Relaxed structures: C3Se2Cl4

One point defect at a time was put into C3Se2Cl4: Se vacancy; Cl-on-Se antisite. The perfect cell has 36 atoms. Its lattice was held, and the atoms relaxed.

C3Se2Cl4 (P21/m), relaxed in r2SCAN+D3(BJ)-ATM:
{"group": "P2_1/m", "cell": {"a": 5.393, "b": 8.594, "c": 8.425, "beta": 91.87}, "sites": [["C", "2e", 0.1184, 0.75, 0.3236], ["C", "4f", 0.0207, 0.6106, 0.265], ["Cl", "2e", 0.3364, 0.75, 0.9052], ["Cl", "2e", 0.3541, 0.75, 0.4653], ["Cl", "4f", 0.1486, 0.0614, 0.3172], ["Se", "4f", 0.2469, 0.114, 0.8791]]}

A neutral Se vacancy in C3Se2Cl4 (P21/m), 36-atom cell, relaxed in r2SCAN+D3(BJ):
35
Lattice="-5.0477 0 -8.4299 5.6795 0 -8.3344 -5.3636 -8.5877 -0.0477" pbc="T T T"
Cl -1.187 -2.321 -16.044
C -4.7 -7.632 -14.588
C -4.303 -6.37 -14.155
Cl 1.413 -0.444 -13.981
Cl -3.143 -6.18 -12.908
Cl -1.57 -2.197 -12.362
Cl -0.51 -4.911 -11.173
C -0.345 -2.219 -11.16
Cl -5.825 -8.121 -11.129
C 0.145 -3.435 -10.684
C 0.179 -1.032 -10.649
C -4.372 -2.524 -10.057
Cl -3.97 -4.093 -9.784
Se 1.522 -3.459 -9.461
Se 1.578 -1.114 -9.426
Se -3.632 -0.931 -9.409
Cl -3.224 -6.887 -9.27
Cl -1.88 -2.191 -7.934
Se -1.172 -5.461 -7.573
Se -6.451 -7.559 -7.463
Se -6.471 -5.217 -7.467
Se -1.008 -7.781 -7.423
C -5.053 -7.587 -6.257
C -5.052 -5.189 -6.257
C 0.18 -5.249 -6.328
Cl 0.731 -3.696 -5.995
C -4.539 -6.39 -5.764
Cl -4.373 -3.716 -5.815
Cl 0.979 -0.487 -5.767
Cl -3.312 -6.396 -4.563
Cl -1.437 -3.037 -3.403
Cl -6.526 -8.15 -3.143
C -0.353 -2.073 -2.505
C -0.239 -0.729 -2.389
Cl -3.577 -6.454 -0.883

A neutral Se vacancy in C3Se2Cl4 (P21/m), 36-atom cell, relaxed in rVV10:
35
Lattice="-5.1016 0 -8.4032 5.6735 0 -8.2681 -5.3876 -8.5732 -0.0675" pbc="T T T"
Cl -1.249 -2.328 -15.919
C -4.76 -7.531 -14.523
C -4.413 -6.247 -14.089
Cl 1.45 -0.341 -13.901
Cl -3.24 -6.015 -12.831
Cl -1.622 -2.357 -12.311
Cl -5.948 -8.2 -11.126
Cl -0.516 -5.052 -11.08
C -0.38 -2.334 -11.095
C 0.128 -3.545 -10.605
C 0.122 -1.12 -10.607
C -4.552 -2.547 -10.095
Cl -4.133 -4.127 -9.798
Se -3.787 -0.923 -9.483
Se 1.52 -3.545 -9.359
Se 1.541 -1.146 -9.361
Cl -3.264 -6.898 -9.3
Cl -8.593 -6.501 -9.23
Cl -1.994 -2.167 -7.95
Se -1.271 -5.377 -7.562
Se -1.018 -7.746 -7.408
Se -6.36 -7.593 -7.353
Se -6.467 -5.194 -7.376
C 0.088 -5.134 -6.286
C -5.009 -5.119 -6.168
C -4.923 -7.537 -6.149
Cl 0.597 -3.548 -5.946
C -4.451 -6.308 -5.675
Cl -4.36 -3.609 -5.74
Cl 1.224 -0.426 -5.624
Cl -3.205 -6.257 -4.462
Cl -6.728 -8.202 -3.352
Cl -1.596 -3.124 -3.439
C -0.495 -2.116 -2.571
C -0.391 -0.761 -2.517

A neutral Se vacancy in C3Se2Cl4 (P21/m), 36-atom cell, relaxed in r2SCAN+D3(BJ)-ATM:
35
Lattice="-5.059 0 -8.4561 5.7263 0 -8.3808 -5.3926 -8.5937 -0.0377" pbc="T T T"
Cl -1.164 -2.325 -16.116
C -4.698 -7.636 -14.644
C -4.299 -6.374 -14.215
Cl 1.443 -0.441 -14.043
Cl -3.133 -6.182 -12.974
Cl -1.547 -2.195 -12.401
Cl -5.827 -8.128 -11.158
Cl -0.483 -4.912 -11.22
C -0.32 -2.22 -11.201
C 0.171 -3.436 -10.728
C 0.205 -1.033 -10.689
C -4.375 -2.527 -10.091
Cl -3.972 -4.097 -9.82
Se 1.55 -3.462 -9.506
Se 1.605 -1.116 -9.468
Se -3.634 -0.936 -9.441
Cl -3.224 -6.894 -9.292
Cl -1.876 -2.195 -7.979
Se -1.163 -5.469 -7.604
Se -6.472 -7.562 -7.481
Se -6.491 -5.22 -7.489
Se -0.997 -7.788 -7.449
C 0.192 -5.254 -6.361
C -5.073 -7.589 -6.275
C -5.07 -5.191 -6.28
Cl 0.738 -3.699 -6.029
C -4.557 -6.392 -5.786
Cl -4.392 -3.717 -5.838
Cl 0.984 -0.484 -5.79
Cl -3.327 -6.396 -4.588
Cl -1.433 -3.04 -3.407
Cl -6.556 -8.158 -3.131
C -0.348 -2.075 -2.509
C -0.236 -0.732 -2.391
Cl -3.599 -6.462 -0.866

A neutral Cl-on-Se antisite in C3Se2Cl4 (P21/m), 36-atom cell, spin-polarized, relaxed in r2SCAN+D3(BJ):
36
Lattice="-5.0477 0 -8.4299 5.6795 0 -8.3344 -5.3636 -8.5877 -0.0477" pbc="T T T"
Cl -1.124 -2.592 -15.959
C -4.631 -7.583 -14.55
C -4.192 -6.35 -14.074
Cl 1.489 -0.435 -14.037
Cl -2.968 -6.279 -12.872
Cl -1.493 -2.038 -12.227
Cl -5.627 -8.012 -11.137
Cl -5.806 -4.781 -11.051
C -0.233 -2.088 -11.065
Cl -0.536 -4.765 -11.012
C -5.089 -3.3 -10.66
C 0.22 -3.315 -10.587
C 0.347 -0.911 -10.591
Cl -3.819 -3.35 -9.517
Se 1.628 -3.362 -9.418
Se 1.776 -0.972 -9.384
Se -3.633 -0.646 -9.434
Cl -3.27 -6.912 -9.214
Cl -1.487 -2.586 -7.558
Se -6.336 -7.666 -7.353
Se -6.48 -5.256 -7.417
Se -1.115 -5.248 -7.377
Se -0.964 -7.648 -7.329
C -4.946 -7.597 -6.172
C -5.073 -5.185 -6.197
C 0.293 -5.174 -6.146
C -4.504 -6.361 -5.707
Cl -4.455 -3.697 -5.73
Cl 0.922 -3.689 -5.679
Cl 1.186 -0.445 -5.684
Cl -3.254 -6.287 -4.535
Cl -1.706 -2.122 -3.925
Cl -6.115 -8.009 -2.904
C -0.473 -2.077 -2.718
C 0.006 -0.829 -2.302
Cl -3.711 -7.01 -1.094

A neutral Cl-on-Se antisite in C3Se2Cl4 (P21/m), 36-atom cell, spin-polarized, relaxed in rVV10:
36
Lattice="-5.1016 0 -8.4032 5.6735 0 -8.2681 -5.3876 -8.5732 -0.0675" pbc="T T T"
Cl -1.215 -2.479 -15.879
C -4.691 -7.583 -14.479
C -4.258 -6.343 -13.993
Cl 1.489 -0.456 -13.968
Cl -3.028 -6.272 -12.77
Cl -1.573 -2.065 -12.192
Cl -5.718 -7.989 -11.142
Cl -5.924 -4.805 -10.986
C -0.29 -2.104 -11.023
Cl -0.628 -4.794 -10.932
C -5.169 -3.318 -10.63
C 0.293 -0.914 -10.568
C 0.16 -3.335 -10.533
Cl -3.887 -3.368 -9.47
Se 1.597 -3.388 -9.353
Se 1.751 -0.957 -9.351
Se -3.683 -0.662 -9.393
Cl -3.289 -6.835 -9.196
Cl -1.569 -2.452 -7.519
Se -6.542 -5.249 -7.382
Se -6.389 -7.701 -7.335
Se -0.992 -7.661 -7.306
Se -1.145 -5.226 -7.334
C -5.111 -5.176 -6.155
C -4.966 -7.605 -6.144
C 0.281 -5.158 -6.087
C -4.532 -6.359 -5.676
Cl -4.494 -3.668 -5.691
Cl 1.236 -0.467 -5.658
Cl 0.919 -3.655 -5.628
Cl -3.262 -6.278 -4.498
Cl -1.729 -2.134 -3.954
Cl -6.151 -7.988 -2.93
C -0.486 -2.09 -2.728
C 0.001 -0.837 -2.314
Cl -3.686 -6.949 -1.101

A neutral Cl-on-Se antisite in C3Se2Cl4 (P21/m), 36-atom cell, spin-polarized, relaxed in r2SCAN+D3(BJ)-ATM:
36
Lattice="-5.059 0 -8.4561 5.7263 0 -8.3808 -5.3926 -8.5937 -0.0377" pbc="T T T"
Cl -1.098 -2.606 -16.032
C -4.627 -7.589 -14.603
C -4.189 -6.354 -14.13
Cl 1.523 -0.433 -14.095
Cl -2.962 -6.279 -12.931
Cl -1.471 -2.029 -12.268
Cl -5.626 -8.014 -11.166
Cl -5.814 -4.779 -11.092
Cl -0.516 -4.761 -11.063
C -0.209 -2.084 -11.107
C -5.098 -3.299 -10.696
C 0.242 -3.313 -10.633
C 0.374 -0.909 -10.631
Cl -3.826 -3.354 -9.554
Se 1.652 -3.366 -9.466
Se -3.637 -0.648 -9.468
Se 1.804 -0.974 -9.424
Cl -3.27 -6.926 -9.236
Cl -1.479 -2.601 -7.595
Se -6.354 -7.675 -7.37
Se -0.95 -7.658 -7.353
Se -6.499 -5.264 -7.438
Se -1.104 -5.256 -7.406
C -4.963 -7.603 -6.189
C -5.091 -5.191 -6.219
C 0.304 -5.179 -6.176
Cl -4.475 -3.702 -5.752
C -4.521 -6.366 -5.727
Cl 0.929 -3.692 -5.708
Cl 1.196 -0.444 -5.705
Cl -3.269 -6.29 -4.558
Cl -1.705 -2.116 -3.93
Cl -6.136 -8.012 -2.897
C -0.469 -2.074 -2.725
C 0.011 -0.828 -2.308
Cl -3.729 -7.018 -1.088
